Relaxed point defects in Ca2MnGaO5 (Ima2)

Each is one defect in a periodic cell, named by the atoms that it adds and removes. Nearby atoms may have rearranged, and its site needn't be the most stable one. Unless it was free, the lattice is the bulk crystal's, which may come from another functional.

One O vacancy (Ca20Ga10Mn10O49, net moment 42 μB), relaxed in r2SCAN:
89
Lattice="-7.4603 2.7731 7.9614 7.4603 8.3192 -2.6538 14.9205 11.0923 -21.2304" pbc="T T T"
O 18.678 15.938 -21.883
O 20.242 19.012 -21.528
O 14.752 12.589 -19.888
O 16.951 16.883 -18.98
Ca 16.541 19.23 -18.61
O 15.143 15.131 -17.528
O 14.73 12.38 -17.266
O 14.726 18.004 -17.283
O 11.2 11.765 -16.556
O 12.782 14.264 -16.198
Mn 14.939 13.838 -16.021
Mn 14.932 19.41 -15.995
Ca 13.305 16.488 -15.89
Ga 11.199 13.486 -15.768
O 15.129 15.276 -14.734
O 14.732 18.071 -14.642
O 11.198 13.18 -13.897
O 9.657 10.646 -13.647
O 12.705 16.208 -13.584
O 9.486 16.326 -13.399
Ca 9.095 8.479 -13.27
Ca 9.084 14.003 -13.28
Ca 13.308 14.025 -13.307
Ca 13.309 19.558 -13.26
Ga 11.188 11.451 -13.145
Ga 11.164 17.016 -13.104
O 7.678 12.467 -12.032
O 11.17 11.757 -11.27
O 11.211 17.281 -11.234
O 9.699 8.751 -10.941
O 9.623 14.203 -10.881
O 12.784 14.247 -10.914
Mn 7.485 8.329 -10.699
Mn 7.464 13.846 -10.668
Ca 9.091 10.941 -10.604
Ca 9.184 16.359 -10.551
Ga 11.216 13.465 -10.467
Ga 11.136 19.006 -10.492
O 7.671 6.969 -9.391
O 7.272 9.671 -9.346
O 7.656 12.463 -9.329
O 9.694 10.654 -8.261
O 5.234 11.508 -8.242
O 9.637 16.183 -8.198
Ca 5.858 8.156 -7.981
Mn 7.479 11.067 -8.022
Ca 5.846 13.691 -7.946
Ca 9.102 13.957 -7.938
O 7.276 9.711 -6.7
O 7.279 15.269 -6.696
O 7.664 12.399 -6.637
O 3.703 10.402 -5.964
O 3.783 4.82 -5.945
O 5.307 7.906 -5.63
O 5.335 13.44 -5.504
Mn 7.478 8.293 -5.388
Ca 5.838 11.202 -5.362
Mn 7.469 13.875 -5.362
Ca 5.855 5.711 -5.319
Ga 3.821 3.095 -5.19
Ga 3.748 8.684 -5.163
O 7.263 9.629 -4.067
O 3.781 9.033 -3.297
O 5.306 5.97 -2.973
O 2.16 5.93 -2.875
O 5.444 11.487 -2.825
Ca 5.807 13.788 -2.801
Ca 1.635 2.623 -2.668
Ca 1.638 8.191 -2.718
Ca 5.854 8.153 -2.661
Ga 3.763 5.154 -2.534
Ga 3.792 10.739 -2.491
O -0.177 6.957 -1.43
O 0.213 4.279 -1.222
O 3.738 10.422 -0.627
O 2.166 7.969 -0.31
Ca 1.706 5.808 -0.162
Mn -0.02 2.746 -0.077
Mn 0.003 8.33 -0.1
Ca 1.636 11.233 -0.007
Ga 3.751 8.699 0.144
O -0.188 6.903 1.199
O 0.227 9.672 1.264
O -2.017 5.099 2.31
O 2.182 11.528 2.394
Mn -0.021 5.556 2.552
Ca -1.655 2.83 2.739
O 0.232 9.708 3.901
O -3.694 6.203 4.644
